Relaxed structures from a DFT study of these cases:
- Lu on Al's site in Al3Lu (Pm-3m)
- Lu on Al's site paired with interstitial Al in Al3Lu (Pm-3m)
- interstitial Lu in Al3Lu (Pm-3m)
- Al vacancy in Al3Lu (Pm-3m)
- Al on Lu's site in Al3Lu (Pm-3m)
- Lu vacancy in Al3Lu (Pm-3m)

They can include metastable forms and reference structures, such as a clean host or a free molecule. Learned potentials proposed many of the starting structures, and made any amorphous part.

A periodic cell (Al82Lu26), relaxed in r2SCAN:
108
Lattice="12.4798 0 0 0 12.4798 0 0 0 12.4798" pbc="T T T"
Lu 4.193 0.001 0
Lu 8.284 0.001 0
Al 12.476 0.003 0
Al 2.018 2.02 0
Al 10.458 2.022 0
Al 6.238 2.09 0
Lu 4.152 4.154 0
Lu 8.325 4.154 0
Lu 12.478 4.195 0
Al 2.088 6.241 0
Al 6.238 6.24 0
Al 10.389 6.241 0
Lu 4.152 8.327 0
Lu 8.325 8.327 0
Lu 12.478 8.286 0
Al 6.238 10.391 0
Al 2.017 10.461 0
Al 10.459 10.46 0
Al 2.018 0 2.019
Al 10.458 0.001 2.02
Al 12.478 2.021 2.021
Al 12.478 10.46 2.02
Al 6.238 0.001 2.089
Al 4.149 2.07 2.07
Al 8.328 2.071 2.07
Al 2.069 4.151 2.07
Al 6.238 4.161 2.077
Al 10.408 4.151 2.07
Al 4.159 6.24 2.077
Al 8.318 6.24 2.077
Al 12.478 6.24 2.09
Al 2.069 8.33 2.07
Al 6.239 8.32 2.077
Al 10.408 8.33 2.07
Al 4.149 10.41 2.07
Al 8.327 10.41 2.07
Lu 4.152 0 4.153
Lu 8.325 0.001 4.154
Lu 12.478 0 4.195
Al 2.069 2.07 4.151
Al 6.238 2.078 4.16
Al 10.408 2.071 4.15
Lu 4.151 4.152 4.152
Lu 8.327 4.152 4.152
Lu 12.478 4.154 4.154
Al 2.076 6.24 4.16
Al 6.239 6.24 4.156
Al 10.401 6.24 4.16
Lu 4.151 8.328 4.152
Lu 8.326 8.328 4.152
Lu 12.478 8.326 4.154
Al 2.069 10.41 4.151
Al 6.239 10.403 4.16
Al 10.408 10.41 4.151
Al 2.088 0.001 6.24
Al 6.238 0.001 6.24
Al 10.389 0.001 6.24
Al 4.159 2.077 6.24
Al 8.318 2.078 6.24
Al 12.478 2.09 6.24
Al 2.076 4.161 6.24
Al 6.239 4.156 6.24
Al 10.401 4.161 6.24
Al -0.001 6.241 6.24
Al 4.155 6.24 6.24
Al 8.322 6.24 6.24
Al 2.076 8.32 6.24
Al 6.239 8.324 6.24
Al 10.401 8.32 6.24
Al 4.159 10.403 6.24
Al 8.318 10.403 6.24
Al 12.478 10.391 6.24
Lu 4.152 0.001 8.326
Lu 8.325 0.001 8.326
Lu 12.478 0.001 8.285
Al 2.069 2.071 8.329
Al 6.239 2.078 8.319
Al 10.408 2.071 8.329
Lu 4.151 4.152 8.328
Lu 8.327 4.152 8.328
Lu 12.478 4.154 8.326
Al 2.076 6.24 8.319
Al 6.239 6.24 8.324
Al 10.401 6.24 8.319
Lu 4.151 8.329 8.328
Lu 8.327 8.329 8.328
Lu 12.478 8.327 8.326
Al 2.069 10.41 8.329
Al 6.239 10.403 8.32
Al 10.408 10.41 8.329
Al 6.238 0.001 10.39
Al 4.149 2.07 10.41
Al 8.328 2.071 10.409
Al 2.069 4.152 10.409
Al 6.239 4.161 10.403
Al 10.408 4.151 10.409
Al -0.001 6.241 10.39
Al 4.159 6.24 10.403
Al 8.318 6.24 10.403
Al 2.069 8.33 10.41
Al 6.239 8.32 10.403
Al 10.408 8.33 10.41
Al 4.149 10.41 10.41
Al 8.328 10.41 10.41
Al 2.018 0.001 10.461
Al 10.458 0.001 10.459
Al 12.478 2.021 10.459
Al 12.478 10.461 10.46

A periodic cell (Al80Lu28), relaxed in r2SCAN:
108
Lattice="12.4798 0 0 0 12.4798 0 0 0 12.4798" pbc="T T T"
Lu 0 8.32 0.005
Lu 0.002 2.08 2.08
Al 4.118 2.08 2.08
Al 8.361 2.08 2.08
Al 2.084 4.217 2.08
Al 6.24 4.162 2.08
Al 10.397 4.215 2.08
Al 0 6.239 2.08
Al 4.163 6.244 2.08
Al 8.317 6.244 2.08
Al 2.093 8.32 2.08
Al 6.24 8.32 2.08
Al 10.387 8.32 2.08
Al 0 10.4 2.08
Al 4.163 10.395 2.08
Al 8.317 10.396 2.08
Al 2.083 12.423 2.08
Al 10.397 12.424 2.08
Al 6.24 12.478 2.08
Al 2.083 2.08 4.217
Al 6.24 2.08 4.162
Al 10.397 2.08 4.216
Lu 0 4.232 4.233
Lu 4.168 4.165 4.166
Lu 8.311 4.165 4.166
Al 6.24 6.242 4.163
Al 2.095 6.255 4.164
Al 10.385 6.255 4.164
Lu 0 8.32 4.156
Lu 4.169 8.32 4.164
Lu 8.311 8.32 4.164
Al 2.095 10.384 4.164
Al 6.24 10.398 4.163
Al 10.385 10.384 4.164
Lu 0 12.407 4.232
Lu 4.168 12.474 4.165
Lu 8.311 12.474 4.165
Al 0 2.08 6.24
Al 4.163 2.08 6.245
Al 8.317 2.08 6.244
Al 6.24 4.162 6.242
Al 4.165 6.243 6.243
Al 8.314 6.243 6.243
Al 2.084 8.32 6.242
Al 6.24 8.32 6.244
Al 10.396 8.32 6.242
Al 4.165 10.397 6.243
Al 8.315 10.397 6.243
Al 6.24 12.477 6.242
Al 2.095 4.164 6.256
Al 10.385 4.163 6.255
Al 0 6.259 6.259
Al 0 10.381 6.259
Al 2.095 12.476 6.256
Al 10.385 12.476 6.256
Lu 0 0.004 8.32
Al 2.093 2.08 8.32
Al 6.24 2.08 8.32
Al 10.387 2.08 8.32
Lu 0 4.155 8.32
Lu 4.169 4.163 8.32
Lu 8.311 4.163 8.32
Al 2.084 6.242 8.32
Al 6.24 6.243 8.32
Al 10.396 6.242 8.32
Lu 0 8.32 8.32
Lu 4.162 8.32 8.32
Lu 8.318 8.32 8.32
Al 2.084 10.398 8.32
Al 6.24 10.396 8.32
Al 10.396 10.398 8.32
Lu 4.169 12.476 8.32
Lu 8.311 12.476 8.32
Al 0 2.08 10.401
Al 4.163 2.08 10.396
Al 8.317 2.08 10.396
Al 2.095 4.164 10.385
Al 6.24 4.162 10.398
Al 10.385 4.163 10.385
Al 4.165 6.243 10.397
Al 8.314 6.243 10.397
Al 0 6.259 10.381
Al 2.084 8.32 10.398
Al 6.24 8.32 10.396
Al 10.395 8.32 10.398
Al 0 10.381 10.381
Al 4.165 10.397 10.397
Al 8.314 10.397 10.397
Al 2.095 12.476 10.385
Al 6.24 12.478 10.398
Al 10.385 12.476 10.385
Al 2.083 2.08 12.423
Al 10.397 2.08 12.425
Lu 0 4.232 12.408
Lu 0 12.407 12.408
Al 6.24 2.08 12.478
Lu 4.169 4.165 12.475
Lu 8.311 4.165 12.475
Al 6.24 6.242 12.478
Al 2.095 6.255 12.476
Al 10.385 6.255 12.477
Lu 4.169 8.32 12.476
Lu 8.311 8.32 12.477
Al 2.095 10.384 12.476
Al 6.24 10.398 12.478
Al 10.385 10.384 12.476
Lu 4.168 12.474 12.475
Lu 8.311 12.474 12.475
